Relaxed structures from a DFT study of the reaction Si2H6(g) → SiH3* + SiH3* (dissociative adsorption) at the two atoms of one dimer (bare Si and bare Si) on otherwise H-covered Si(001)-2×1, with one C atom just under the site

They can include metastable forms and reference structures, such as a clean host or a free molecule. Learned potentials proposed many of the starting structures, and made any amorphous part.

A slab (CH52Si113), relaxed in r2SCAN+rVV10 with the first 64 atoms held:
166
Lattice="15.3748 0 0 0 15.3748 0 0 0 27.5" pbc="T T F"
H 1.922 0.789 6
H 5.766 0.789 6
H 9.609 0.789 6
H 13.453 0.789 6
H 1.922 3.055 6
H 5.766 3.055 6
H 9.609 3.055 6
H 13.453 3.055 6
H 1.922 4.633 6
H 5.766 4.633 6
H 9.609 4.633 6
H 13.453 4.633 6
H 1.922 6.899 6
H 5.766 6.899 6
H 9.609 6.899 6
H 13.453 6.899 6
H 1.922 8.476 6
H 5.766 8.476 6
H 9.609 8.476 6
H 13.453 8.476 6
H 1.922 10.742 6
H 5.766 10.742 6
H 9.609 10.742 6
H 13.453 10.742 6
H 1.922 12.32 6
H 5.766 12.32 6
H 9.609 12.32 6
H 13.453 12.32 6
H 1.922 14.586 6
H 5.766 14.586 6
H 9.609 14.586 6
H 13.453 14.586 6
Si 1.922 1.922 6.968
Si 5.766 1.922 6.968
Si 9.609 1.922 6.968
Si 13.453 1.922 6.968
Si 1.922 5.766 6.968
Si 5.766 5.766 6.968
Si 9.609 5.766 6.968
Si 13.453 5.766 6.968
Si 1.922 9.609 6.968
Si 5.766 9.609 6.968
Si 9.609 9.609 6.968
Si 13.453 9.609 6.968
Si 1.922 13.453 6.968
Si 5.766 13.453 6.968
Si 9.609 13.453 6.968
Si 13.453 13.453 6.968
Si 0 1.922 8.327
Si 3.844 1.922 8.327
Si 7.687 1.922 8.327
Si 11.531 1.922 8.327
Si 0 5.766 8.327
Si 3.844 5.766 8.327
Si 7.687 5.766 8.327
Si 11.531 5.766 8.327
Si 0 9.609 8.327
Si 3.844 9.609 8.327
Si 7.687 9.609 8.327
Si 11.531 9.609 8.327
Si 0 13.453 8.327
Si 3.844 13.453 8.327
Si 7.687 13.453 8.327
Si 11.531 13.453 8.327
Si 11.56 0 9.689
Si 15.329 0.001 9.69
Si 7.65 3.833 9.66
Si 15.353 3.848 9.691
Si 3.901 3.857 9.695
Si 11.565 3.852 9.69
Si 3.903 7.675 9.694
Si 7.665 7.695 9.666
Si 11.573 7.679 9.689
Si 15.359 7.685 9.688
Si 3.859 11.534 9.678
Si 7.643 11.535 9.675
Si 11.557 11.531 9.69
Si 15.321 11.528 9.694
Si 3.865 15.372 9.679
Si 7.648 15.372 9.678
Si 9.585 3.832 10.934
Si 9.603 7.675 10.948
Si 1.912 0.001 10.958
Si 1.945 3.852 10.963
Si 1.948 7.68 10.964
Si 1.908 11.529 10.958
Si 9.591 11.543 10.95
Si 9.597 15.365 10.955
Si 13.441 0.007 11.146
Si 13.457 3.849 11.129
Si 5.809 3.869 11.141
Si 5.814 7.662 11.136
Si 13.468 7.69 11.125
Si 5.75 11.545 11.105
Si 5.755 15.367 11.108
Si 13.431 11.515 11.157
Si 9.587 1.918 12.249
Si 9.611 9.61 12.245
Si 1.917 1.924 12.271
Si 9.508 5.746 12.268
Si 2.039 5.766 12.293
Si 1.911 9.606 12.274
Si 1.906 13.452 12.273
Si 9.594 13.453 12.283
Si 5.75 1.917 12.486
Si 13.433 1.941 12.549
Si 13.461 5.774 12.519
Si 5.736 9.616 12.477
Si 5.755 13.454 12.522
Si 13.431 13.452 12.544
Si 6.11 5.77 12.587
Si 13.407 9.58 12.569
C 7.92 5.762 13.472
Si 7.758 2.033 13.717
Si 0.164 5.766 13.746
Si 11.381 5.832 13.718
Si 7.75 9.557 13.692
Si 0.111 1.936 13.776
Si 3.739 1.92 13.75
Si 11.372 1.953 13.769
Si 3.93 5.765 13.783
Si 11.344 9.493 13.808
Si 0.1 9.594 13.774
Si 3.734 9.611 13.756
Si 11.395 13.443 13.789
Si 0.098 13.452 13.774
Si 3.724 13.453 13.76
Si 7.778 13.465 13.775
Si 8.537 7.391 14.325
Si 8.299 4.199 14.608
Si 10.695 3.93 14.889
Si 0.718 0.005 14.985
Si 3.127 0.003 14.978
Si 10.778 0.02 14.982
Si 8.371 0.082 14.975
Si 0.773 3.858 14.98
Si 3.189 3.853 14.974
Si 0.764 7.674 14.979
Si 3.175 7.674 14.972
Si 0.714 11.523 14.985
Si 3.124 11.529 14.98
Si 8.39 11.481 14.972
Si 10.798 11.481 14.973
Si 10.751 7.592 15.168
H 7.541 7.016 15.844
H 7.634 4.432 15.928
H 11.037 3.931 16.343
H 0.192 0.007 16.383
H 3.667 0.004 16.371
H 11.298 0.034 16.382
H 7.837 0.065 16.37
H 3.705 3.801 16.376
H 0.257 3.872 16.381
H 0.253 7.657 16.383
H 3.676 7.722 16.379
H 0.19 11.524 16.384
H 3.666 11.527 16.372
H 7.83 11.468 16.357
H 11.296 11.496 16.382
H 6.127 8.842 16.496
Si 6.995 7.784 17.061
H 6.171 6.753 17.741
H 9.523 9.633 17.693
Si 8.764 8.563 18.376
H 9.636 7.429 18.755
H 8.11 9.116 19.594

A slab (CH52Si113), relaxed in r2SCAN+rVV10 with the first 64 atoms held:
166
Lattice="15.3748 0 0 0 15.3748 0 0 0 27.5" pbc="T T F"
H 1.922 0.789 6
H 5.766 0.789 6
H 9.609 0.789 6
H 13.453 0.789 6
H 1.922 3.055 6
H 5.766 3.055 6
H 9.609 3.055 6
H 13.453 3.055 6
H 1.922 4.633 6
H 5.766 4.633 6
H 9.609 4.633 6
H 13.453 4.633 6
H 1.922 6.899 6
H 5.766 6.899 6
H 9.609 6.899 6
H 13.453 6.899 6
H 1.922 8.476 6
H 5.766 8.476 6
H 9.609 8.476 6
H 13.453 8.476 6
H 1.922 10.742 6
H 5.766 10.742 6
H 9.609 10.742 6
H 13.453 10.742 6
H 1.922 12.32 6
H 5.766 12.32 6
H 9.609 12.32 6
H 13.453 12.32 6
H 1.922 14.586 6
H 5.766 14.586 6
H 9.609 14.586 6
H 13.453 14.586 6
Si 1.922 1.922 6.968
Si 5.766 1.922 6.968
Si 9.609 1.922 6.968
Si 13.453 1.922 6.968
Si 1.922 5.766 6.968
Si 5.766 5.766 6.968
Si 9.609 5.766 6.968
Si 13.453 5.766 6.968
Si 1.922 9.609 6.968
Si 5.766 9.609 6.968
Si 9.609 9.609 6.968
Si 13.453 9.609 6.968
Si 1.922 13.453 6.968
Si 5.766 13.453 6.968
Si 9.609 13.453 6.968
Si 13.453 13.453 6.968
Si 0 1.922 8.327
Si 3.844 1.922 8.327
Si 7.687 1.922 8.327
Si 11.531 1.922 8.327
Si 0 5.766 8.327
Si 3.844 5.766 8.327
Si 7.687 5.766 8.327
Si 11.531 5.766 8.327
Si 0 9.609 8.327
Si 3.844 9.609 8.327
Si 7.687 9.609 8.327
Si 11.531 9.609 8.327
Si 0 13.453 8.327
Si 3.844 13.453 8.327
Si 7.687 13.453 8.327
Si 11.531 13.453 8.327
Si 11.56 0 9.689
Si 15.329 0.001 9.69
Si 7.65 3.833 9.659
Si 15.354 3.848 9.691
Si 3.901 3.857 9.695
Si 11.565 3.852 9.69
Si 3.903 7.675 9.694
Si 7.665 7.696 9.666
Si 11.573 7.679 9.689
Si 15.359 7.685 9.688
Si 3.86 11.534 9.678
Si 7.643 11.535 9.675
Si 11.556 11.531 9.69
Si 15.321 11.528 9.694
Si 3.865 15.372 9.679
Si 7.648 15.372 9.678
Si 9.585 3.832 10.934
Si 9.603 7.676 10.948
Si 1.912 0.001 10.958
Si 1.946 3.852 10.963
Si 1.948 7.68 10.963
Si 1.908 11.529 10.958
Si 9.59 11.543 10.951
Si 9.597 15.365 10.955
Si 13.44 0.008 11.146
Si 13.458 3.849 11.129
Si 5.809 3.869 11.14
Si 5.815 7.663 11.136
Si 13.468 7.691 11.125
Si 5.751 11.544 11.105
Si 5.756 15.367 11.108
Si 13.431 11.515 11.157
Si 9.587 1.918 12.249
Si 9.61 9.609 12.248
Si 1.918 1.925 12.271
Si 9.509 5.746 12.267
Si 2.039 5.766 12.292
Si 1.912 9.606 12.274
Si 1.906 13.453 12.273
Si 9.593 13.452 12.283
Si 5.75 1.917 12.486
Si 13.462 5.773 12.518
Si 5.737 9.617 12.478
Si 5.755 13.454 12.522
Si 13.431 13.452 12.544
Si 13.433 1.942 12.55
Si 6.11 5.769 12.585
Si 13.407 9.58 12.569
C 7.92 5.761 13.471
Si 7.758 2.033 13.717
Si 0.164 5.766 13.747
Si 11.382 5.83 13.716
Si 7.75 9.556 13.698
Si 0.112 1.936 13.776
Si 3.74 1.92 13.75
Si 11.372 1.953 13.771
Si 3.93 5.765 13.781
Si 11.344 9.492 13.81
Si 0.1 9.594 13.774
Si 3.734 9.612 13.756
Si 11.395 13.443 13.789
Si 0.098 13.453 13.774
Si 3.724 13.453 13.76
Si 7.778 13.464 13.776
Si 8.535 7.388 14.328
Si 8.299 4.199 14.607
Si 10.695 3.931 14.89
Si 0.718 0.005 14.985
Si 3.127 0.004 14.978
Si 10.778 0.019 14.983
Si 8.371 0.082 14.975
Si 0.774 3.859 14.98
Si 3.19 3.855 14.974
Si 0.765 7.674 14.979
Si 3.177 7.674 14.972
Si 0.714 11.524 14.985
Si 3.124 11.53 14.98
Si 8.391 11.481 14.976
Si 10.799 11.481 14.974
Si 10.751 7.59 15.165
H 7.533 7.008 15.831
H 7.635 4.434 15.927
H 11.035 3.939 16.345
H 0.193 0.006 16.383
H 3.667 0.003 16.371
H 11.297 0.032 16.383
H 7.837 0.066 16.37
H 3.71 3.807 16.374
H 0.257 3.872 16.382
H 0.255 7.657 16.383
H 3.678 7.72 16.379
H 0.19 11.524 16.383
H 3.663 11.53 16.373
H 7.832 11.471 16.362
H 11.299 11.502 16.383
H 6.122 8.807 16.544
Si 7.032 7.765 17.075
H 9.546 9.662 17.604
H 6.254 6.719 17.787
Si 8.833 8.584 18.32
H 9.735 7.472 18.692
H 8.199 9.142 19.547

A slab (CH52Si113), relaxed in r2SCAN+rVV10 with the first 64 atoms held:
166
Lattice="15.3748 0 0 0 15.3748 0 0 0 27.5" pbc="T T F"
H 1.922 0.789 6
H 5.766 0.789 6
H 9.609 0.789 6
H 13.453 0.789 6
H 1.922 3.055 6
H 5.766 3.055 6
H 9.609 3.055 6
H 13.453 3.055 6
H 1.922 4.633 6
H 5.766 4.633 6
H 9.609 4.633 6
H 13.453 4.633 6
H 1.922 6.899 6
H 5.766 6.899 6
H 9.609 6.899 6
H 13.453 6.899 6
H 1.922 8.476 6
H 5.766 8.476 6
H 9.609 8.476 6
H 13.453 8.476 6
H 1.922 10.742 6
H 5.766 10.742 6
H 9.609 10.742 6
H 13.453 10.742 6
H 1.922 12.32 6
H 5.766 12.32 6
H 9.609 12.32 6
H 13.453 12.32 6
H 1.922 14.586 6
H 5.766 14.586 6
H 9.609 14.586 6
H 13.453 14.586 6
Si 1.922 1.922 6.968
Si 5.766 1.922 6.968
Si 9.609 1.922 6.968
Si 13.453 1.922 6.968
Si 1.922 5.766 6.968
Si 5.766 5.766 6.968
Si 9.609 5.766 6.968
Si 13.453 5.766 6.968
Si 1.922 9.609 6.968
Si 5.766 9.609 6.968
Si 9.609 9.609 6.968
Si 13.453 9.609 6.968
Si 1.922 13.453 6.968
Si 5.766 13.453 6.968
Si 9.609 13.453 6.968
Si 13.453 13.453 6.968
Si 0 1.922 8.327
Si 3.844 1.922 8.327
Si 7.687 1.922 8.327
Si 11.531 1.922 8.327
Si 0 5.766 8.327
Si 3.844 5.766 8.327
Si 7.687 5.766 8.327
Si 11.531 5.766 8.327
Si 0 9.609 8.327
Si 3.844 9.609 8.327
Si 7.687 9.609 8.327
Si 11.531 9.609 8.327
Si 0 13.453 8.327
Si 3.844 13.453 8.327
Si 7.687 13.453 8.327
Si 11.531 13.453 8.327
Si 11.56 0 9.689
Si 15.328 0.001 9.69
Si 7.652 3.833 9.66
Si 15.354 3.848 9.691
Si 3.901 3.857 9.695
Si 11.566 3.853 9.69
Si 3.903 7.675 9.694
Si 7.665 7.695 9.665
Si 11.572 7.679 9.69
Si 15.359 7.684 9.688
Si 3.86 11.534 9.678
Si 7.644 11.535 9.675
Si 11.555 11.531 9.692
Si 15.321 11.529 9.693
Si 3.864 15.372 9.679
Si 7.648 15.372 9.678
Si 9.587 3.834 10.935
Si 9.601 7.674 10.949
Si 1.911 0 10.956
Si 1.946 3.853 10.963
Si 1.948 7.679 10.963
Si 1.907 11.531 10.956
Si 9.589 11.541 10.954
Si 9.598 15.362 10.955
Si 13.44 0.009 11.147
Si 5.811 3.87 11.14
Si 13.458 3.851 11.131
Si 5.815 7.663 11.136
Si 13.468 7.69 11.125
Si 5.752 11.545 11.104
Si 5.756 15.365 11.107
Si 13.432 11.516 11.156
Si 9.589 1.918 12.247
Si 1.916 1.924 12.269
Si 9.507 5.746 12.271
Si 2.04 5.766 12.294
Si 1.909 9.608 12.269
Si 9.604 9.606 12.25
Si 1.906 13.453 12.273
Si 9.593 13.451 12.285
Si 5.748 1.916 12.482
Si 13.461 5.775 12.523
Si 5.739 9.617 12.475
Si 5.756 13.453 12.523
Si 13.43 13.453 12.544
Si 13.432 1.943 12.551
Si 6.113 5.77 12.587
Si 13.409 9.581 12.566
C 7.922 5.763 13.476
Si 3.739 1.918 13.746
Si 7.756 2.027 13.71
Si 0.167 5.769 13.749
Si 11.379 5.837 13.721
Si 3.734 9.616 13.744
Si 7.745 9.552 13.707
Si 0.111 1.936 13.775
Si 11.37 1.956 13.773
Si 3.934 5.765 13.782
Si 11.347 9.497 13.801
Si 0.102 9.594 13.775
Si 11.395 13.444 13.791
Si 0.098 13.453 13.773
Si 3.725 13.453 13.758
Si 7.778 13.461 13.78
Si 8.532 7.388 14.352
Si 8.293 4.193 14.599
Si 10.69 3.935 14.894
Si 0.718 0.005 14.985
Si 3.127 0.004 14.977
Si 10.778 0.021 14.983
Si 8.37 0.081 14.975
Si 0.774 3.859 14.979
Si 3.189 3.851 14.97
Si 0.775 7.677 14.983
Si 3.19 7.681 14.963
Si 0.715 11.524 14.984
Si 3.124 11.529 14.976
Si 8.394 11.476 14.981
Si 10.801 11.48 14.973
Si 10.762 7.605 15.169
H 7.454 7.102 15.822
H 7.606 4.414 15.912
H 0.193 0.007 16.383
H 3.669 0.005 16.369
H 11.295 0.034 16.384
H 7.835 0.071 16.369
H 3.703 3.789 16.372
H 0.26 3.871 16.382
H 11.024 3.939 16.35
H 0.267 7.661 16.387
H 3.713 7.746 16.363
H 0.192 11.525 16.383
H 3.667 11.524 16.368
H 7.844 11.465 16.37
H 11.302 11.491 16.381
Si 7.805 7.11 17.329
H 8.893 6.131 17.529
H 8.264 8.494 17.58
H 5.075 5.513 17.697
Si 5.822 6.543 18.455
H 4.989 7.753 18.648
H 6.221 6 19.779
